Relaxed structures from a DFT study of Mg on Si's site next to Sn on Si's site in SiO2 (P3221)

They can include metastable forms and reference structures, such as a clean host or a free molecule. Learned potentials proposed many of the starting structures, and made any amorphous part.

A periodic cell (MgO96Si46Sn, charge -1, net moment 1 μB), relaxed in HSE06:
144
Lattice="-12.2981 4.2602 0 -2.4596 -12.7805 0 7.3788 4.2602 10.8321" pbc="T T T"
Si -8.435 -6.265 0.019
O -4.647 -10.253 0.309
O -6.908 -6.054 0.506
O -2.15 -5.992 0.546
O -11.401 -5.734 0.628
O -4.657 -1.754 0.627
O -7.103 2.461 0.606
O -9.549 -1.762 0.656
O -12.053 2.5 0.651
O -13.883 -7.222 0.983
O -12.01 -2.486 1.143
O -7.096 -2.512 1.109
O -2.222 -2.512 1.127
O -9.575 1.729 1.103
O -4.618 1.787 1.124
O -4.526 -6.735 1.193
O -9.199 -6.785 1.34
Sn -3.362 -10.947 1.529
Si -1.181 -6.483 1.739
Si -10.73 -6.467 1.826
Si -6.015 -6.524 1.767
Si -8.527 -2.252 1.8
Si -3.674 -2.289 1.791
Si -11.001 2.04 1.781
Si -6.074 2.024 1.768
O -11.379 -7.862 2.376
O -6.531 -7.906 2.411
O -4.191 -3.681 2.413
O -1.733 0.311 2.367
O -1.663 -7.835 2.453
O -9.02 -3.616 2.489
O 0.784 -3.573 2.482
O -6.559 0.652 2.454
O -6.051 -5.403 2.935
O -1.121 -5.324 2.868
O -8.426 -1.113 2.935
O 1.443 -1.069 2.892
O -6.007 3.171 2.899
O -3.426 -9.708 2.999
O -3.662 -1.238 3.016
O -10.716 -5.521 3.155
Si -9.897 4.333 3.505
Si -7.501 -8.5 3.556
Si -2.564 -8.509 3.603
Si -5.108 -4.277 3.599
Si -0.177 -4.241 3.585
Si -2.682 -0.086 3.587
Si -7.501 0.022 3.6
Si -9.89 -4.265 3.685
O 1.44 1.216 4.133
O -3.57 -7.416 4.227
O -8.396 -7.336 4.214
O -3.565 1.128 4.18
O -8.446 1.161 4.232
O -10.895 -3.161 4.289
O -6.005 -3.129 4.286
O -1.107 -3.124 4.279
O -4.175 -4.922 4.745
O 0.743 -4.921 4.719
O -4.149 3.611 4.724
O -9.032 3.682 4.71
O -1.606 -9.079 4.781
O -1.8 -0.654 4.817
O -6.578 -0.616 4.756
O -8.905 -4.801 4.851
Si -8.472 -6.252 5.403
Si -3.628 -6.295 5.377
Si 1.295 -6.265 5.404
Si -6.087 -1.992 5.436
Si -1.213 -2.011 5.44
Si -3.661 2.218 5.368
Si -8.559 2.296 5.375
Si 1.317 2.269 5.356
O -2.152 -6.049 5.966
O -9.555 -1.728 6.036
O -7.023 -6.074 6.069
O -4.641 -1.753 6.108
O 0.232 -1.699 6.071
O -2.225 2.439 6.059
O 2.748 2.448 6.064
O -7.13 2.524 6.071
O 2.686 -2.46 6.489
O -4.693 1.724 6.508
O 0.256 1.727 6.451
O -7.061 5.995 6.509
O -4.578 -6.812 6.573
O 0.295 -6.735 6.579
O -2.192 -2.548 6.605
O -7.116 -2.445 6.587
Si -6.033 -6.592 7.225
Si -1.181 -6.5 7.169
Si -8.568 -2.178 7.236
Si 1.268 -2.209 7.199
Si -6.121 1.989 7.213
Si -1.166 1.961 7.175
Si 3.794 1.957 7.181
Si -3.641 -2.287 7.258
O -1.683 -7.87 7.845
O 0.726 -3.586 7.831
O -4.112 4.808 7.844
O 3.21 -7.818 7.892
O -4.185 -3.67 7.863
O -6.653 0.64 7.892
O -1.655 0.592 7.874
O 3.296 0.588 7.863
O -1.187 -5.327 8.273
O 3.729 -5.275 8.334
O -1.051 3.104 8.312
O 3.884 3.08 8.327
O -5.978 -5.513 8.405
O -3.523 -1.176 8.434
O 1.381 -1.1 8.362
O -6.008 3.119 8.362
Si 2.277 -8.519 8.998
Si -5.136 -4.288 9.031
Si -0.235 -4.225 8.956
Si 2.31 0.036 9.019
Si -5.066 4.242 9.015
Si -0.166 4.268 8.983
Si 4.625 -4.138 9.071
Si -2.557 -0.038 9.065
O -6.12 -3.141 9.543
O 3.658 -2.89 9.495
O 1.216 -7.474 9.61
O 1.364 1.216 9.578
O -1.119 5.398 9.619
O -1.138 -3.1 9.661
O -3.502 1.115 9.676
O -5.988 5.405 9.651
O 0.659 -4.926 10.085
O -4.164 -4.88 10.183
O -1.569 -0.618 10.2
O -4.134 3.616 10.171
O 5.664 3.648 10.179
O 0.747 3.668 10.173
O 3.178 -0.502 10.267
O 5.357 -4.618 10.369
Mg -5.62 -1.63 10.597
Si 1.227 -6.288 10.709
Si 3.74 -1.928 10.787
Si -3.613 2.24 10.825
Si 1.278 2.28 10.789
Si 6.182 2.256 10.819
Si -1.185 6.51 10.792

A periodic cell (MgO96Si46Sn, charge -2), relaxed in HSE06:
144
Lattice="-12.2981 4.2602 0 -2.4596 -12.7805 0 7.3788 4.2602 10.8321" pbc="T T T"
Si -1.181 -1.994 0.021
Si -8.431 -6.264 0.058
O -4.596 -10.219 0.427
O -6.902 -6.039 0.546
O -11.391 -5.852 0.517
O -2.147 -6.003 0.581
O -7.088 2.512 0.603
O -9.565 -1.784 0.664
O -4.654 -1.752 0.667
O -12.045 2.505 0.691
O -12.01 -2.547 1.145
O -7.1 -2.502 1.117
O -9.548 1.789 1.106
O -4.611 1.811 1.118
O -4.526 -6.754 1.208
O -2.217 -2.497 1.157
O -1.566 -11.33 1.409
O -9.189 -6.764 1.389
Sn -3.342 -10.911 1.722
Si -10.76 -6.477 1.792
Si -6.006 -6.536 1.793
Si -1.175 -6.536 1.755
Si -3.67 -2.304 1.824
Si -8.531 -2.249 1.807
Si -6.067 2.039 1.756
Si -10.974 2.051 1.8
O -11.35 -7.866 2.42
O -6.541 -7.912 2.433
O -4.176 -3.72 2.405
O -1.888 0.338 2.356
O -6.565 0.656 2.419
O -1.695 -7.871 2.473
O -9.005 -3.613 2.503
O -11.449 0.657 2.461
O -1.061 -5.365 2.876
O -8.422 -1.103 2.936
O 1.446 -1.089 2.943
O -5.998 3.151 2.922
O -6.023 -5.431 2.978
O -10.783 -5.465 3.083
O -3.686 -1.302 3.091
O -3.585 -9.635 3.173
Si -9.915 4.354 3.519
Si -7.497 -8.52 3.581
Si -5.095 -4.278 3.611
Si -0.124 -4.257 3.564
Si -2.727 -0.108 3.623
Si -7.48 0.029 3.589
Si -2.596 -8.49 3.662
Si -9.909 -4.272 3.669
O -6.005 -3.112 4.241
O -1.046 -3.109 4.216
O -8.419 1.162 4.238
O 1.45 1.198 4.24
O -8.403 -7.378 4.259
O -3.506 -7.307 4.261
O -10.869 -3.148 4.308
O -3.619 1.069 4.274
O 0.776 -4.911 4.732
O -6.533 -0.605 4.729
O -4.128 3.593 4.736
O -9.028 3.683 4.714
O -1.605 -9.064 4.817
O -4.176 -4.862 4.8
O -8.934 -4.847 4.824
O -1.75 -0.647 4.795
Si -8.477 -6.268 5.422
Si 1.313 -6.258 5.428
Si -3.614 -6.23 5.436
Si -6.064 -1.992 5.412
Si -1.16 -2.012 5.395
Si -3.654 2.211 5.413
Si -8.541 2.306 5.374
Si 1.33 2.294 5.407
O 0.279 -1.707 6.047
O -7.027 -6.075 6.08
O -2.158 -5.967 6.06
O -4.621 -1.797 6.099
O -9.56 -1.711 6.097
O -2.209 2.425 6.088
O -7.107 2.543 6.063
O 2.765 2.502 6.107
O -2.141 -2.574 6.531
O -7.125 -2.452 6.521
O 2.721 -2.464 6.502
O 0.283 1.77 6.524
O -4.586 -6.826 6.574
O 0.287 -6.737 6.576
O -4.676 1.769 6.578
O -7.056 6.013 6.553
Si -6.032 -6.588 7.242
Si -1.165 -6.484 7.216
Si -3.584 -2.35 7.218
Si 1.295 -2.21 7.194
Si -6.13 2.008 7.233
Si -1.156 1.971 7.219
Si 3.801 1.992 7.223
Si -8.53 -2.192 7.257
O -4.021 -3.794 7.763
O 0.739 -3.574 7.842
O -1.68 -7.867 7.858
O 3.244 -7.847 7.883
O -6.663 0.649 7.872
O -1.618 0.596 7.911
O 3.304 0.614 7.891
O -4.126 4.814 7.866
O -1.068 3.126 8.35
O -5.938 -5.51 8.403
O -1.109 -5.357 8.36
O 3.798 -5.321 8.383
O -3.43 -1.229 8.373
O 1.398 -1.093 8.353
O -6.049 3.142 8.383
O 3.889 3.107 8.377
Si -5.081 -4.231 8.941
Si 2.318 -8.499 9.024
Si -0.177 -4.218 9.005
Si 2.326 0.029 9.035
Si -5.074 4.236 9.037
Si -0.161 4.282 9.006
Si 4.699 -4.171 9.104
Si -2.544 -0.079 9.066
O -6.002 -3.039 9.294
O 3.691 -2.943 9.527
O 1.302 -7.415 9.638
O 1.385 1.203 9.616
O -1.097 5.42 9.644
O -1.101 -3.109 9.707
O -3.496 1.075 9.668
O -5.975 5.398 9.7
O 0.759 -4.875 10.123
O -4.146 -4.837 10.147
O -1.554 -0.625 10.218
O -4.146 3.568 10.172
O 5.693 3.646 10.194
O 0.768 3.667 10.178
O 3.195 -0.541 10.266
O -6.81 -0.337 10.375
Mg -5.756 -1.857 10.738
Si 1.308 -6.246 10.762
Si 3.754 -1.966 10.803
Si -3.622 2.189 10.822
Si 1.29 2.282 10.809
Si -1.173 6.574 10.781
